Relaxed point defects in Bi2PbTe4 (R-3m)

Each is one defect in a periodic cell, named by the atoms that it adds and removes. Nearby atoms may have rearranged, and its site needn't be the most stable one. Unless it was free, the lattice is the bulk crystal's, which may come from another functional.

One Te vacancy (Bi14Pb7Te27, charge +2), loosely relaxed in r2SCAN+rVV10:
48
Lattice="-11.1124 -3.8494 0 -8.8899 7.6989 0 -2.2225 -1.2831 -14.163" pbc="T T T"
Pb -8.92 2.547 -14.147
Pb -11.106 6.415 -14.126
Te -11.105 -3.852 -12.208
Te -17.746 0.015 -12.18
Te -13.347 0.003 -12.178
Te -8.893 0.01 -12.192
Te -4.435 0.004 -12.201
Te -15.566 3.842 -12.172
Te -11.098 3.854 -12.198
Bi -13.31 -2.295 -10.358
Bi -13.518 5.033 -10.376
Bi -8.639 4.984 -10.384
Bi -8.961 -2.543 -10.188
Bi -6.615 1.198 -10.189
Bi -11.042 1.352 -10.18
Bi -15.545 1.301 -10.082
Te -8.806 2.599 -8.553
Te -15.514 -1.276 -8.529
Te -6.665 -1.32 -8.548
Te -11.117 -1.209 -8.545
Te -17.786 2.585 -8.533
Te -13.293 2.622 -8.534
Te -11.181 -3.886 -5.634
Te -13.367 0 -5.586
Te -8.923 -0.018 -5.587
Te -4.442 -0.043 -5.614
Te -15.564 3.823 -5.604
Te -11.148 3.845 -5.614
Te -6.688 3.845 -5.589
Bi -8.895 -2.603 -3.988
Bi -13.364 -2.542 -3.966
Bi -6.676 1.284 -3.971
Bi -8.936 5.125 -3.965
Bi -15.59 1.29 -3.943
Bi -11.135 1.277 -3.932
Bi -13.339 5.13 -3.935
Te -11.1 -1.29 -1.918
Te -6.656 -1.276 -1.918
Te -17.806 2.565 -1.92
Te -13.329 2.562 -1.874
Te -8.877 2.558 -1.909
Te -4.457 2.581 -1.912
Te -11.116 6.439 -1.917
Pb -13.278 -0.075 -0.109
Pb -15.643 3.846 -0.112
Pb -11.073 3.935 -0.13
Pb -8.844 -0.025 -0.002
Pb -4.464 0.056 -0.001

One Te vacancy (Bi14Pb7Te27, charge -2, atomic moments summing to 1.3 μB), relaxed in r2SCAN+rVV10:
48
Lattice="-11.1124 -3.8494 0 -8.8899 7.6989 0 -2.2225 -1.2831 -14.163" pbc="T T T"
Pb -11.149 -1.287 -14.14
Pb -6.64 -1.306 -14.126
Pb -15.627 -1.219 -14.107
Pb -17.734 2.611 -14.064
Pb -13.336 2.473 -14.045
Te -8.877 0.001 -12.271
Te -4.417 0.016 -12.28
Te -11.088 3.857 -12.298
Te -11.15 -3.856 -12.243
Te -17.828 0.017 -12.239
Te -13.347 -0.042 -12.23
Te -15.509 3.887 -12.224
Bi -6.636 1.322 -10.251
Bi -8.851 -2.566 -10.223
Bi -15.545 1.29 -10.248
Bi -11.113 1.285 -10.239
Bi -13.067 5.315 -10.121
Bi -13.317 -2.948 -9.999
Bi -9.167 5.301 -10.024
Te -15.5 -1.276 -8.619
Te -11.1 -1.29 -8.618
Te -6.56 -1.246 -8.614
Te -17.796 2.58 -8.611
Te -13.288 2.649 -8.618
Te -8.883 2.618 -8.618
Te -11.135 3.88 -5.651
Te -11.171 -3.891 -5.649
Te -13.359 -0.024 -5.608
Te -8.911 -0.023 -5.63
Te -4.437 -0.03 -5.639
Te -15.6 3.831 -5.611
Te -6.688 3.819 -5.607
Bi -11.132 1.289 -3.953
Bi -13.345 5.131 -3.954
Bi -13.347 -2.606 -3.931
Bi -8.913 -2.549 -3.924
Bi -15.563 1.279 -3.928
Bi -6.682 1.279 -3.931
Bi -8.905 5.144 -3.941
Te -6.679 -1.299 -1.951
Te -11.129 -1.241 -1.956
Te -17.764 2.581 -1.953
Te -13.334 2.584 -1.959
Te -8.891 2.562 -1.953
Te -4.444 2.551 -1.962
Te -11.111 6.404 -1.958
Pb -19.993 3.848 -0.017
Pb -6.64 3.865 -0.007

One Te vacancy (Bi14Pb7Te27, charge -1, atomic moments summing to 0.7 μB), relaxed in r2SCAN+rVV10:
48
Lattice="-11.1124 -3.8494 0 -8.8899 7.6989 0 -2.2225 -1.2831 -14.163" pbc="T T T"
Pb -15.618 -1.252 -14.126
Pb -11.137 -1.297 -14.14
Pb -6.647 -1.294 -14.136
Pb -13.359 2.457 -14.12
Pb -17.755 2.591 -14.076
Te -11.061 3.868 -12.296
Te -11.126 -3.843 -12.22
Te -17.837 0.014 -12.231
Te -13.36 -0.015 -12.224
Te -8.869 0.014 -12.249
Te -4.402 0.019 -12.245
Te -15.514 3.905 -12.221
Bi -8.835 -2.589 -10.2
Bi -15.591 1.299 -10.246
Bi -11.107 1.25 -10.23
Bi -6.623 1.271 -10.236
Bi -13.015 5.181 -10.199
Bi -13.321 -2.747 -10.059
Bi -9.224 5.168 -10.118
Te -11.09 -1.267 -8.583
Te -6.516 -1.281 -8.622
Te -15.514 -1.243 -8.603
Te -17.851 2.551 -8.622
Te -13.295 2.62 -8.622
Te -8.883 2.59 -8.61
Te -11.171 -3.878 -5.643
Te -13.365 -0.018 -5.594
Te -8.903 -0.018 -5.616
Te -4.439 -0.017 -5.616
Te -15.584 3.845 -5.597
Te -6.704 3.839 -5.6
Te -11.14 3.894 -5.638
Bi -15.59 1.277 -3.952
Bi -11.132 1.289 -3.96
Bi -13.341 -2.599 -3.926
Bi -8.904 -2.562 -3.927
Bi -6.69 1.278 -3.93
Bi -13.337 5.141 -3.936
Bi -8.914 5.155 -3.934
Te -4.444 2.573 -1.961
Te -6.671 -1.276 -1.932
Te -11.118 -1.227 -1.946
Te -17.767 2.596 -1.942
Te -13.325 2.596 -1.93
Te -8.9 2.572 -1.944
Te -11.103 6.428 -1.931
Pb -11.088 -3.814 -0.004
Pb -6.627 3.827 -0.047

One Te vacancy (Bi14Pb7Te27, charge -3, atomic moments summing to 0.6 μB), relaxed in r2SCAN+rVV10:
48
Lattice="-11.1124 -3.8494 0 -8.8899 7.6989 0 -2.2225 -1.2831 -14.163" pbc="T T T"
Pb -11.135 -1.357 -14.085
Pb -15.566 -1.247 -14.093
Pb -13.226 2.544 -14.082
Pb -17.744 2.553 -14.114
Pb -11.088 6.391 -14.131
Te -11.101 -3.871 -12.275
Te -17.767 -0.026 -12.304
Te -13.32 0.026 -12.31
Te -8.849 -0.009 -12.309
Te -4.413 -0.019 -12.299
Te -15.542 3.823 -12.31
Te -11.024 3.854 -12.297
Bi -8.783 -2.68 -10.197
Bi -15.588 1.296 -10.221
Bi -10.984 1.287 -10.214
Bi -6.698 1.322 -10.189
Bi -13.236 -2.768 -10.149
Bi -13.087 5.165 -10.145
Bi -10.526 6.128 -8.711
Te -15.52 -1.282 -8.612
Te -11.029 -1.305 -8.619
Te -6.533 -1.281 -8.614
Te -17.768 2.543 -8.644
Te -13.263 2.556 -8.619
Te -8.856 2.608 -8.647
Te -11.134 -3.881 -5.654
Te -4.402 -0.06 -5.685
Te -8.878 -0.048 -5.676
Te -15.539 3.809 -5.663
Te -11.12 3.838 -5.655
Te -6.667 3.819 -5.663
Te -13.345 -0.034 -5.637
Bi -13.328 -2.601 -3.968
Bi -8.883 -2.555 -3.976
Bi -15.537 1.304 -3.957
Bi -11.088 1.252 -3.982
Bi -6.639 1.27 -3.99
Bi -13.335 5.108 -3.957
Bi -8.865 5.099 -3.969
Te -11.067 -1.295 -2.033
Te -6.659 -1.301 -2.005
Te -4.418 2.532 -2.004
Te -17.758 2.558 -2.006
Te -13.312 2.565 -2.006
Te -8.856 2.551 -2.031
Te -11.085 6.413 -2.007
Pb -4.402 -0.024 -0.014
Pb -6.621 3.845 -0.013

One Bi vacancy (Bi13Pb7Te28, charge -3), relaxed in r2SCAN+rVV10:
48
Lattice="-11.1124 -3.8494 0 -8.8899 7.6989 0 -2.2225 -1.2831 -14.163" pbc="T T T"
Pb -15.605 -1.349 -14.068
Pb -6.66 -1.302 -14.106
Pb -17.684 2.578 -14.056
Pb -13.329 2.58 -14.117
Pb -8.941 2.645 -14.075
Pb -11.121 6.413 -14.104
Te -11.119 -3.839 -12.275
Te -17.787 0.016 -12.269
Te -13.333 0.008 -12.278
Te -8.885 -0.004 -12.279
Te -4.457 -0.006 -12.262
Te -11.124 3.865 -12.258
Te -15.511 3.867 -12.243
Bi -13.308 -2.688 -10.167
Bi -8.76 -2.485 -10.186
Bi -6.663 1.191 -10.193
Bi -15.448 1.319 -10.169
Bi -11.207 1.354 -10.173
Bi -8.945 5.204 -10.177
Te -15.538 -1.311 -8.593
Te -11.064 -1.263 -8.611
Te -6.595 -1.26 -8.616
Te -17.718 2.609 -8.593
Te -8.897 2.62 -8.599
Te -13.33 2.653 -8.628
Te -11.13 6.395 -8.609
Te -11.133 -3.87 -5.625
Te -13.357 -0.028 -5.625
Te -8.921 -0.033 -5.615
Te -4.478 -0.031 -5.613
Te -15.581 3.826 -5.611
Te -11.146 3.828 -5.618
Te -6.697 3.823 -5.606
Bi -13.383 -2.552 -3.942
Bi -8.921 -2.581 -3.928
Bi -15.563 1.274 -3.93
Bi -11.112 1.274 -3.942
Bi -6.686 1.265 -3.933
Bi -13.341 5.096 -3.922
Bi -8.897 5.16 -3.937
Te -11.124 -1.281 -1.958
Te -6.67 -1.28 -1.966
Te -17.785 2.577 -1.967
Te -13.338 2.571 -1.976
Te -8.893 2.565 -1.963
Te -4.439 2.553 -1.982
Te -11.113 6.418 -1.968
Pb -8.894 0.003 -0.012

One Pb vacancy (Bi14Pb6Te28, charge -2), relaxed in r2SCAN+rVV10:
48
Lattice="-11.1124 -3.8494 0 -8.8899 7.6989 0 -2.2225 -1.2831 -14.163" pbc="T T T"
Te -11.169 -3.887 -12.259
Te -13.329 0.006 -12.254
Te -8.88 0.009 -12.273
Te -15.557 3.842 -12.26
Te -11.111 3.922 -12.264
Te -17.767 -0.007 -12.249
Te -4.394 -0.026 -12.241
Bi -8.991 -2.591 -10.337
Bi -6.547 1.211 -10.301
Bi -11.058 1.416 -10.328
Bi -8.875 5.121 -10.252
Bi -13.283 -2.563 -10.238
Bi -15.534 1.296 -10.244
Bi -13.338 5.154 -10.247
Te -15.518 -1.253 -8.587
Te -6.652 -1.276 -8.594
Te -11.074 -1.235 -8.614
Te -17.752 2.603 -8.599
Te -13.296 2.593 -8.591
Te -8.856 2.598 -8.606
Te -11.084 6.435 -8.576
Te -11.139 -3.877 -5.596
Te -13.361 -0.036 -5.569
Te -8.921 -0.033 -5.582
Te -4.469 -0.04 -5.574
Te -15.564 3.837 -5.576
Te -11.147 3.798 -5.558
Te -6.701 3.814 -5.586
Bi -13.347 -2.562 -3.921
Bi -8.881 -2.596 -3.924
Bi -15.672 1.349 -3.872
Bi -6.686 1.264 -3.926
Bi -8.936 5.121 -3.934
Bi -11.159 1.143 -3.841
Bi -13.229 5.152 -3.832
Te -11.109 -1.363 -1.906
Te -6.663 -1.279 -1.91
Te -17.823 2.589 -1.93
Te -13.342 2.554 -1.896
Te -8.888 2.556 -1.916
Te -4.452 2.57 -1.922
Te -11.053 6.444 -1.912
Pb -13.288 -0.056 -0.002
Pb -8.914 -0.059 -0.004
Pb -4.377 0.018 -0.003
Pb -15.62 3.826 -0.007
Pb -11.085 3.9 -0.002
Pb -6.709 3.899 -0.005

One interstitial Te atom (Bi14Pb7Te29, charge -2), loosely relaxed in r2SCAN+rVV10:
50
Lattice="-11.1124 -3.8494 0 -8.8899 7.6989 0 -2.2225 -1.2831 -14.163" pbc="T T T"
Pb -13.329 2.514 -14.142
Pb -17.653 2.733 -14.056
Te -10.804 3.557 -12.729
Te -4.553 0.382 -12.64
Te -11.152 -3.831 -12.304
Te -13.378 -0.079 -12.346
Te -8.875 -0.069 -12.338
Te -17.903 0.105 -12.3
Te -15.4 3.93 -12.209
Te -12.426 5.565 -10.688
Bi -11.181 1.211 -10.389
Bi -6.742 1.355 -10.427
Bi -8.879 -2.633 -10.28
Bi -15.599 1.247 -10.349
Bi -13.53 -2.978 -10.172
Bi -9.352 5.184 -10.148
Te -11.178 -1.32 -8.784
Te -15.632 -1.321 -8.705
Te -17.756 2.519 -8.7
Te -8.987 2.586 -8.705
Te -6.987 -1.012 -8.548
Te -13.345 2.182 -8.527
Bi -13.218 5.216 -7.991
Te -10.54 6.798 -7.841
Te -13.273 -0.068 -5.679
Te -4.43 0.085 -5.671
Te -6.654 3.879 -5.689
Te -8.949 0.008 -5.615
Te -11.061 3.849 -5.575
Te -15.524 3.903 -5.647
Te -10.806 -3.773 -5.526
Bi -13.216 -2.568 -3.981
Bi -15.47 1.261 -4.049
Bi -6.675 1.345 -4.025
Bi -11.104 1.276 -3.939
Bi -13.281 5.183 -3.932
Bi -8.738 5.23 -3.897
Bi -8.765 -2.453 -3.835
Te -4.267 2.497 -2.199
Te -13.368 2.747 -2.105
Te -11.113 -1.244 -1.971
Te -17.639 2.596 -1.955
Te -8.845 2.568 -2.031
Te -11.035 6.395 -1.996
Te -6.574 -1.165 -1.941
Pb -6.463 3.705 -0.234
Pb -13.471 0.244 -0.136
Pb -19.942 3.802 -0.059
Pb -8.915 -0.003 -0.03
Pb -4.359 -0.027 -0.017

One interstitial Te atom (Bi14Pb7Te29, charge -1, atomic moments summing to 0.6 μB), loosely relaxed in r2SCAN+rVV10:
50
Lattice="-11.1124 -3.8494 0 -8.8899 7.6989 0 -2.2225 -1.2831 -14.163" pbc="T T T"
Pb -6.639 -1.266 -14.153
Pb -15.64 -1.206 -14.133
Pb -17.657 2.7 -14.09
Te -10.85 3.489 -12.86
Te -13.35 0.067 -12.35
Te -4.493 0.194 -12.378
Te -11.133 -3.834 -12.272
Te -8.901 0.01 -12.309
Te -17.9 0.094 -12.296
Te -15.423 3.935 -12.24
Te -12.194 4.991 -10.699
Bi -13.364 -2.388 -10.363
Bi -6.696 1.4 -10.409
Bi -8.803 -2.565 -10.331
Bi -15.615 1.34 -10.335
Bi -11.159 1.428 -10.282
Bi -9.204 5.313 -10.054
Te -11.075 -1.157 -8.767
Te -15.618 -1.218 -8.704
Te -6.887 -1.025 -8.577
Te -17.688 2.636 -8.627
Te -8.919 2.642 -8.633
Te -13.422 2.077 -8.386
Te -1.904 -0.664 -8.179
Bi -13.256 5.113 -7.995
Te -13.311 -0.107 -5.668
Te -6.687 3.843 -5.689
Te -10.894 -3.844 -5.635
Te -8.969 -0.021 -5.612
Te -4.458 -0.004 -5.612
Te -11.117 3.833 -5.593
Te -15.544 3.862 -5.617
Bi -13.224 -2.619 -4.023
Bi -15.511 1.238 -4.042
Bi -6.696 1.299 -4.023
Bi -8.839 -2.52 -3.87
Bi -11.117 1.227 -3.936
Bi -13.31 5.108 -3.868
Bi -8.788 5.194 -3.948
Te -4.262 2.458 -2.163
Te -11.111 -1.296 -1.963
Te -8.86 2.544 -2.039
Te -17.703 2.59 -1.98
Te -13.418 2.597 -2.049
Te -11.068 6.424 -1.992
Te -6.626 -1.205 -1.947
Pb -6.371 3.716 -0.301
Pb -11.145 3.881 -0.168
Pb -8.905 0.02 -0.038
Pb -19.946 3.805 -0.016

One interstitial Bi atom (Bi15Pb7Te28, charge +5), loosely relaxed in r2SCAN+rVV10:
50
Lattice="-11.1124 -3.8494 0 -8.8899 7.6989 0 -2.2225 -1.2831 -14.163" pbc="T T T"
Pb -6.576 -1.371 -14.108
Pb -15.593 -1.277 -14.147
Te -11.201 -3.849 -12.295
Te -17.827 -0.077 -12.251
Te -13.356 -0.032 -12.271
Te -4.402 0.018 -12.272
Te -11.242 3.78 -12.282
Te -8.866 -0.009 -12.212
Te -15.597 3.848 -12.248
Bi -9.158 -2.777 -10.493
Bi -15.534 1.228 -10.396
Bi -9.06 4.999 -10.424
Bi -13.098 5.19 -10.422
Bi -10.924 1.101 -10.349
Bi -6.573 1.528 -10.256
Bi -13.354 -2.551 -10.208
Te -17.964 2.402 -8.737
Te -11.066 -1.32 -8.614
Te -15.498 -1.134 -8.587
Te -13.337 2.625 -8.642
Te -8.885 2.579 -8.641
Te -10.992 6.385 -8.621
Te -5.843 -0.66 -7.931
Bi -15.69 4.252 -7.917
Te -11.036 -3.829 -5.669
Te -13.351 -0.031 -5.675
Te -8.985 -0.013 -5.663
Te -6.739 3.775 -5.669
Te -11.134 3.868 -5.671
Te -4.485 0.019 -5.557
Te -15.65 3.744 -5.134
Bi -13.103 -2.489 -4.011
Bi -6.873 1.312 -3.955
Bi -11.166 1.35 -4.049
Bi -8.874 5.163 -4.034
Bi -15.601 0.891 -3.882
Bi -9.033 -2.386 -3.805
Bi -13.191 5.089 -3.847
Te -4.461 2.413 -1.979
Te -13.403 2.541 -2.019
Te -17.773 2.559 -1.966
Te -8.976 2.592 -1.974
Te -11.107 6.428 -1.954
Te -6.667 -1.269 -1.925
Te -11.183 -1.25 -1.925
Pb -6.622 3.772 -0.224
Pb -8.83 0.082 -0.056
Pb -11.267 3.774 -0.096
Pb -15.573 3.888 -0.122
Pb -8.911 7.605 -0.125

One interstitial Bi atom (Bi15Pb7Te28, charge +3), relaxed in r2SCAN+rVV10:
50
Lattice="-11.1124 -3.8494 0 -8.8899 7.6989 0 -2.2225 -1.2831 -14.163" pbc="T T T"
Pb -11.144 -1.223 -14.079
Pb -22.149 2.535 -14.125
Te -17.798 0.009 -12.253
Te -4.407 0.048 -12.307
Te -15.61 3.825 -12.296
Te -11.042 3.79 -12.316
Te -11.128 -3.829 -12.211
Te -13.358 0.041 -12.218
Te -8.841 -0.019 -12.235
Bi -13.303 5.123 -10.656
Bi -8.981 -2.674 -10.253
Bi -13.346 -2.404 -10.282
Bi -10.941 1.198 -10.315
Bi -15.649 1.295 -10.253
Bi -6.599 1.399 -10.292
Bi -8.837 5.048 -10.245
Te -6.631 -1.273 -8.785
Te -13.257 2.596 -8.798
Te -11.092 6.476 -8.737
Te -11.082 -1.266 -8.576
Te -15.535 -1.224 -8.56
Te -8.838 2.557 -8.569
Te -17.803 2.549 -8.537
Bi -13.334 5.134 -7.087
Te -11.09 -3.827 -5.637
Te -13.355 -0.053 -5.617
Te -8.944 0.013 -5.608
Te -6.698 3.835 -5.599
Te -4.52 -0.024 -5.379
Te -15.576 3.791 -5.435
Te -11.152 3.845 -5.382
Bi -13.241 -2.57 -3.92
Bi -8.938 -2.479 -3.924
Bi -15.545 1.126 -3.89
Bi -11.178 1.172 -3.876
Bi -6.837 1.371 -3.856
Bi -8.797 5.246 -3.915
Bi -13.367 5.15 -3.514
Te -4.418 2.532 -1.952
Te -17.76 2.551 -1.953
Te -11.094 -1.29 -1.914
Te -6.732 -1.218 -1.851
Te -13.374 2.523 -1.861
Te -8.936 2.589 -1.93
Te -11.06 6.449 -1.873
Pb -6.633 3.791 -0.086
Pb -13.334 0.003 -0.004
Pb -4.421 0.002 -0.008
Pb -15.632 3.888 -0.039
Pb -11.134 3.856 0

One interstitial Pb atom (Bi14Pb8Te28, charge +4), relaxed in r2SCAN+rVV10:
50
Lattice="-11.1124 -3.8494 0 -8.8899 7.6989 0 -2.2225 -1.2831 -14.163" pbc="T T T"
Pb -6.525 -1.398 -14.111
Te -11.208 3.858 -12.364
Te -11.088 -3.805 -12.293
Te -17.703 -0.064 -12.251
Te -13.276 -0.08 -12.268
Te -8.82 0.003 -12.265
Te -4.377 0.021 -12.201
Te -15.586 3.798 -12.131
Bi -8.916 4.938 -10.594
Bi -15.262 1.01 -10.448
Bi -10.907 1.297 -10.419
Bi -13.363 5.13 -10.416
Bi -9.083 -2.392 -10.334
Bi -6.572 1.405 -10.345
Bi -13.24 -2.604 -10.226
Te -13.168 2.547 -8.673
Te -8.817 2.612 -8.676
Te -15.464 -1.308 -8.583
Te -6.624 -1.337 -8.573
Te -11.12 -1.075 -8.606
Te -10.797 6.403 -8.593
Te -18.878 2.882 -8.471
Pb -15.946 3.437 -7.942
Te -6.647 3.841 -5.672
Te -11.079 3.873 -5.663
Te -13.385 -0.026 -5.588
Te -8.957 0.003 -5.644
Te -4.402 0.015 -5.639
Te -11.197 -3.757 -5.446
Te -15.559 3.827 -5.137
Bi -11.152 1.344 -4.008
Bi -6.696 1.272 -4.04
Bi -8.838 5.115 -3.984
Bi -13.412 -2.508 -3.872
Bi -13.094 5.265 -3.91
Bi -9.052 -2.414 -3.834
Bi -15.582 1.056 -3.834
Te -13.356 2.583 -1.953
Te -8.879 2.577 -1.965
Te -11.131 -1.191 -1.898
Te -6.543 -1.241 -1.924
Te -17.786 2.603 -1.914
Te -11.033 6.4 -1.908
Te -4.52 2.478 -1.843
Pb -8.753 -0.021 -0.166
Pb -15.547 3.911 -0.153
Pb -13.368 0.021 -0.122
Pb -11.153 3.782 -0.087
Pb -6.708 3.898 -0.132
Pb -11.061 -3.771 -0.023

One interstitial Pb atom (Bi14Pb8Te28, charge +2), relaxed in r2SCAN+rVV10:
50
Lattice="-11.1124 -3.8494 0 -8.8899 7.6989 0 -2.2225 -1.2831 -14.163" pbc="T T T"
Pb -11.134 -1.227 -14.1
Pb -22.163 2.552 -14.124
Te -17.794 0.008 -12.284
Te -4.419 0.037 -12.292
Te -15.609 3.826 -12.289
Te -11.056 3.805 -12.305
Te -11.12 -3.827 -12.232
Te -13.349 0.038 -12.244
Te -8.848 -0.018 -12.246
Bi -13.311 5.117 -10.609
Bi -8.963 -2.636 -10.262
Bi -13.328 -2.434 -10.292
Bi -10.981 1.215 -10.309
Bi -15.627 1.271 -10.272
Bi -6.628 1.39 -10.296
Bi -8.825 5.083 -10.257
Te -6.664 -1.242 -8.784
Te -13.278 2.54 -8.788
Te -11.051 6.49 -8.759
Te -11.086 -1.261 -8.577
Te -15.533 -1.245 -8.576
Te -17.774 2.563 -8.554
Te -8.853 2.576 -8.575
Pb -13.331 5.132 -7.085
Te -11.12 -3.842 -5.619
Te -13.359 -0.03 -5.599
Te -8.925 -0.007 -5.599
Te -6.692 3.831 -5.593
Te -4.501 0.032 -5.389
Te -15.615 3.778 -5.413
Te -11.112 3.81 -5.384
Bi -13.267 -2.546 -3.901
Bi -8.953 -2.514 -3.914
Bi -15.564 1.158 -3.878
Bi -11.149 1.18 -3.873
Bi -6.797 1.354 -3.859
Bi -8.814 5.208 -3.904
Bi -13.356 5.159 -3.561
Te -11.096 -1.289 -1.883
Te -6.722 -1.235 -1.865
Te -17.77 2.549 -1.93
Te -13.361 2.534 -1.879
Te -4.431 2.535 -1.929
Te -8.929 2.59 -1.919
Te -11.062 6.448 -1.88
Pb -6.642 3.797 -0.065
Pb -13.335 0.002 -0.006
Pb -4.429 0 -0.006
Pb -15.617 3.871 -0.04
Pb -11.13 3.858 -0.004

One interstitial Pb atom (Bi14Pb8Te28, charge +3, atomic moments summing to 0.6 μB), loosely relaxed in r2SCAN+rVV10:
50
Lattice="-11.1124 -3.8494 0 -8.8899 7.6989 0 -2.2225 -1.2831 -14.163" pbc="T T T"
Pb -6.535 -1.433 -14.12
Te -11.12 -3.817 -12.29
Te -13.273 -0.085 -12.277
Te -8.778 -0.022 -12.328
Te -11.146 3.885 -12.345
Te -17.769 0.005 -12.223
Te -4.415 0.036 -12.243
Te -15.613 3.753 -12.211
Bi -15.239 1.052 -10.462
Bi -10.866 1.264 -10.444
Bi -8.982 5.063 -10.405
Bi -13.314 5.174 -10.398
Bi -9.032 -2.446 -10.345
Bi -6.585 1.443 -10.349
Bi -13.276 -2.649 -10.23
Te -13.034 2.504 -8.762
Te -11.109 -1.113 -8.651
Te -8.825 2.604 -8.652
Te -15.474 -1.286 -8.601
Te -6.647 -1.273 -8.621
Te -11.125 6.349 -8.633
Te -18.605 2.927 -8.394
Pb -15.756 3.485 -7.913
Te -6.639 3.832 -5.665
Te -11.09 3.871 -5.661
Te -13.392 -0.018 -5.592
Te -8.96 -0.014 -5.639
Te -4.437 0.011 -5.634
Te -11.21 -3.792 -5.531
Te -15.584 3.813 -5.075
Bi -11.146 1.345 -3.996
Bi -6.708 1.267 -4.026
Bi -8.828 5.117 -3.991
Bi -13.41 -2.518 -3.9
Bi -13.113 5.251 -3.904
Bi -9.079 -2.424 -3.821
Bi -15.582 1.041 -3.799
Te -6.608 -1.253 -1.955
Te -8.887 2.583 -1.968
Te -11.166 -1.181 -1.907
Te -4.499 2.444 -1.855
Te -17.802 2.584 -1.927
Te -13.35 2.59 -1.944
Te -11.024 6.396 -1.93
Pb -8.76 -0.011 -0.16
Pb -13.402 0.046 -0.074
Pb -11.134 3.798 -0.056
Pb -15.546 3.912 -0.107
Pb -6.687 3.892 -0.09
Pb -11.069 -3.787 -0.039

Bi in place of one Te atom (Bi15Pb7Te27, charge -1), loosely relaxed in r2SCAN+rVV10:
49
Lattice="-11.1124 -3.8494 0 -8.8899 7.6989 0 -2.2225 -1.2831 -14.163" pbc="T T T"
Pb -11.128 -1.295 -14.15
Pb -6.637 -1.285 -14.155
Pb -15.574 -1.267 -14.136
Pb -17.775 2.574 -14.128
Pb -13.34 2.554 -14.126
Te -17.764 -0.026 -12.287
Te -13.324 0.042 -12.288
Te -8.882 0.001 -12.262
Te -4.426 0.004 -12.256
Te -15.579 3.848 -12.287
Te -11.116 3.865 -12.261
Te -11.129 -3.851 -12.249
Bi -8.853 -2.568 -10.261
Bi -15.539 1.292 -10.281
Bi -11.107 1.282 -10.26
Bi -6.64 1.312 -10.261
Bi -13.312 -2.679 -10.088
Bi -13.229 5.194 -10.115
Bi -8.963 5.199 -10.099
Te -11.059 -1.255 -8.589
Te -15.54 -1.236 -8.589
Te -6.646 -1.247 -8.589
Te -17.733 2.597 -8.587
Te -13.317 2.579 -8.589
Te -8.866 2.577 -8.592
Bi -11.092 6.425 -8.27
Te -11.125 -3.869 -5.603
Te -13.367 -0.026 -5.615
Te -8.913 -0.026 -5.611
Te -4.484 -0.013 -5.608
Te -15.585 3.824 -5.608
Te -11.143 3.818 -5.609
Te -6.707 3.82 -5.607
Bi -13.353 -2.58 -3.943
Bi -8.893 -2.55 -3.928
Bi -15.572 1.275 -3.94
Bi -11.141 1.265 -3.948
Bi -6.704 1.288 -3.932
Bi -13.36 5.122 -3.946
Bi -8.905 5.126 -3.937
Te -11.105 -1.285 -1.97
Te -6.671 -1.285 -1.956
Te -17.792 2.562 -1.965
Te -13.347 2.572 -1.974
Te -8.899 2.563 -1.965
Te -4.444 2.562 -1.956
Te -11.118 6.432 -1.969
Pb -11.114 -3.847 -0.006
Pb -6.673 3.872 -0.006

Pb in place of one Te atom (Bi14Pb8Te27, charge -2), relaxed in r2SCAN+rVV10:
49
Lattice="-11.1124 -3.8494 0 -8.8899 7.6989 0 -2.2225 -1.2831 -14.163" pbc="T T T"
Pb -15.587 -1.259 -14.114
Pb -11.138 -1.307 -14.132
Pb -6.616 -1.288 -14.147
Pb -13.342 2.547 -14.111
Pb -17.774 2.587 -14.101
Te -11.137 -3.854 -12.268
Te -17.773 -0.03 -12.304
Te -13.326 0.048 -12.308
Te -8.875 -0.002 -12.281
Te -4.421 0.009 -12.291
Te -15.574 3.853 -12.302
Te -11.118 3.858 -12.302
Bi -8.849 -2.573 -10.277
Bi -15.544 1.291 -10.29
Bi -11.108 1.283 -10.284
Bi -6.635 1.318 -10.28
Bi -13.169 5.235 -10.057
Bi -13.314 -2.753 -10.009
Bi -9.029 5.235 -10.026
Te -11.051 -1.252 -8.611
Te -15.542 -1.24 -8.602
Te -6.636 -1.243 -8.612
Te -17.74 2.593 -8.603
Te -13.311 2.583 -8.61
Te -8.867 2.576 -8.615
Pb -11.11 6.41 -8.038
Te -11.114 -3.861 -5.613
Te -13.364 -0.028 -5.627
Te -8.911 -0.025 -5.623
Te -4.479 -0.014 -5.63
Te -15.593 3.827 -5.619
Te -11.144 3.814 -5.627
Te -6.711 3.814 -5.618
Bi -11.142 1.268 -3.951
Bi -13.349 -2.583 -3.945
Bi -8.893 -2.538 -3.916
Bi -15.567 1.274 -3.94
Bi -6.701 1.286 -3.933
Bi -13.364 5.115 -3.949
Bi -8.899 5.122 -3.932
Te -11.106 -1.285 -1.973
Te -6.672 -1.282 -1.962
Te -17.785 2.558 -1.975
Te -13.353 2.575 -2.001
Te -8.906 2.567 -1.978
Te -4.436 2.559 -1.971
Te -11.12 6.433 -1.988
Pb -11.115 -3.848 -0.011
Pb -6.676 3.884 -0.003
